Relaxed crystal structures

Na3FeF6 (P21/c), relaxed in r2SCAN:
{"group": "P2_1/c", "cell": {"a": 5.45, "b": 5.725, "c": 9.544, "beta": 124.21}, "sites": [["Na", "2a", 0, 0, 0], ["Na", "4e", 0.2244, 0.0628, 0.7445], ["Fe", "2d", 0.5, 0, 0.5], ["F", "4e", 0.1563, 0.1784, 0.4453], ["F", "4e", 0.2572, 0.719, 0.426], ["F", "4e", 0.3943, 0.0578, 0.2717]]}

Ag3CuF6 (P21/c), relaxed in r2SCAN:
{"group": "P2_1/c", "cell": {"a": 5.663, "b": 5.901, "c": 9.665, "beta": 123.91}, "sites": [["Ag", "2a", 0, 0, 0], ["Ag", "4e", 0.2223, 0.0601, 0.7473], ["Cu", "2d", 0.5, 0, 0.5], ["F", "4e", 0.1752, 0.174, 0.4524], ["F", "4e", 0.2716, 0.7295, 0.4333], ["F", "4e", 0.3904, 0.0479, 0.2752]]}

Ag3CuF6 (P21/c), relaxed in HSE06:
{"group": "P2_1/c", "cell": {"a": 5.777, "b": 5.919, "c": 10.087, "beta": 124.84}, "sites": [["Ag", "2a", 0, 0, 0], ["Ag", "4e", 0.2295, 0.0507, 0.7465], ["Cu", "2d", 0.5, 0, 0.5], ["F", "4e", 0.1863, 0.176, 0.4513], ["F", "4e", 0.2674, 0.739, 0.4287], ["F", "4e", 0.3987, 0.0531, 0.2875]]}

Ag3CoF6 (R-3m), relaxed in r2SCAN:
{"group": "R-3m", "cell": {"a": 7.519, "c": 25.153}, "sites": [["Co", "9e", 0.5, 0, 0], ["Ag", "3a", 0, 0, 0], ["Ag", "6c", 0, 0, 0.2092], ["Ag", "18h", 0.1681, 0.8319, 0.1192], ["F", "18h", 0.2059, 0.7941, 0.0042], ["F", "18h", 0.5058, 0.4942, 0.0744], ["F", "6c", 0, 0, 0.0865], ["F", "3b", 0, 0, 0.5], ["F", "9d", 0.5, 0, 0.5]]}

Na3MoF6 (P21/c), relaxed in r2SCAN:
{"group": "P2_1/c", "cell": {"a": 5.57, "b": 5.815, "c": 9.689, "beta": 123.66}, "sites": [["Na", "2a", 0, 0, 0], ["Na", "4e", 0.22, 0.0611, 0.7397], ["Mo", "2d", 0.5, 0, 0.5], ["F", "4e", 0.14, 0.1806, 0.4425], ["F", "4e", 0.2424, 0.7113, 0.4186], ["F", "4e", 0.3974, 0.0713, 0.2648]]}
